Relaxed structures: In0.4375Ga0.5625As0.4375Sb0.5625/In0.1875Al0.6875Ga0.125As0.125Sb0.875 on InAs(001)

Each layer is strained to the substrate's lattice, and an alloy is one quasirandom cell.

A superlattice of the two layers (Al17As13Ga18In13Sb35), relaxed in r2SCAN:
96
Lattice="8.6069 0 0 0 8.6069 0 0 0 37.0111" pbc="T T T"
In 8.564 4.208 0.594
Ga 8.6 0.093 0.744
Ga 4.318 4.264 0.724
Ga 4.299 0.056 0.813
As 2.136 0.126 2.126
As 6.453 0.047 2.18
Sb 2.198 4.2 2.213
Sb 6.383 4.293 2.322
Ga 6.417 6.62 3.649
Ga 2.109 2.041 3.702
Ga 6.488 2.017 3.732
In 2.173 6.579 3.653
As 0.01 2.065 5.037
Sb 8.502 6.498 5.208
Sb 4.284 2.085 5.272
Sb 4.387 6.516 5.36
In 8.563 4.129 6.67
In 0.059 0.136 6.827
Ga 4.349 4.267 6.807
Ga 4.235 0.035 6.925
As 2.223 0.056 8.331
Sb 2.2 4.292 8.331
Sb 6.379 0.127 8.43
Sb 6.412 4.164 8.468
In 2.114 6.591 9.938
In 2.199 2.063 10.035
In 6.518 6.487 10.027
Ga 6.418 2.099 10.126
As 8.521 2.031 11.45
As 4.399 2.092 11.576
As 0.032 6.632 11.556
Sb 4.292 6.491 11.699
In 8.595 4.304 12.828
Ga 8.573 0.068 13.008
Ga 4.338 4.14 12.953
Ga 4.343 0.144 13.14
As 2.118 0.172 14.381
As 6.494 0.06 14.507
Sb 2.222 4.175 14.451
Sb 6.403 4.297 14.54
In 2.209 6.589 15.846
Ga 6.423 6.587 15.912
Ga 2.062 2.058 15.993
Ga 6.544 2.073 16.008
As 0.009 2.185 17.412
Sb 8.549 6.388 17.43
Sb 4.295 2.087 17.481
Sb 4.383 6.525 17.596
Al 0.011 4.176 18.913
In 0 0.074 18.994
Al 4.306 4.261 19.017
Al 4.32 0.051 19.169
Sb 6.49 4.236 20.53
Sb 2.133 4.262 20.577
Sb 2.182 0.031 20.719
Sb 6.44 0.04 20.725
Ga 2.163 6.425 22.146
Al 6.46 6.39 22.095
Al 6.556 2.197 22.236
Al 2.064 2.176 22.277
Sb 4.34 2.136 23.716
As 8.584 2.225 23.659
Sb 8.599 6.363 23.65
Sb 4.33 6.455 23.701
In 8.512 0.077 25.243
Ga 8.582 4.199 25.163
Al 4.323 4.289 25.22
Al 4.425 0.003 25.315
Sb 2.136 4.197 26.685
Sb 2.232 0.081 26.802
Sb 6.462 4.289 26.771
As 6.377 0.006 26.869
Al 6.42 2.072 28.284
Al 6.424 6.529 28.27
Al 2.169 2.182 28.384
In 2.161 6.402 28.372
Sb 8.574 2.219 29.849
Sb 4.321 2.177 29.939
Sb 8.481 6.378 29.916
Sb 4.406 6.435 30.024
Al 4.305 0.034 31.504
In 8.598 0.006 31.532
Al 8.558 4.288 31.524
Al 4.337 4.272 31.592
Sb 2.24 0.018 33.149
Sb 2.119 4.29 33.113
Sb 6.354 0.028 33.154
Sb 6.476 4.27 33.182
Al 2.057 2.138 34.738
Ga 2.186 6.47 34.657
Al 6.413 6.483 34.671
Al 6.544 2.113 34.75
As 8.596 2.016 36.136
Sb 0.005 6.578 36.142
Sb 4.31 2.145 36.206
Sb 4.289 6.469 36.283
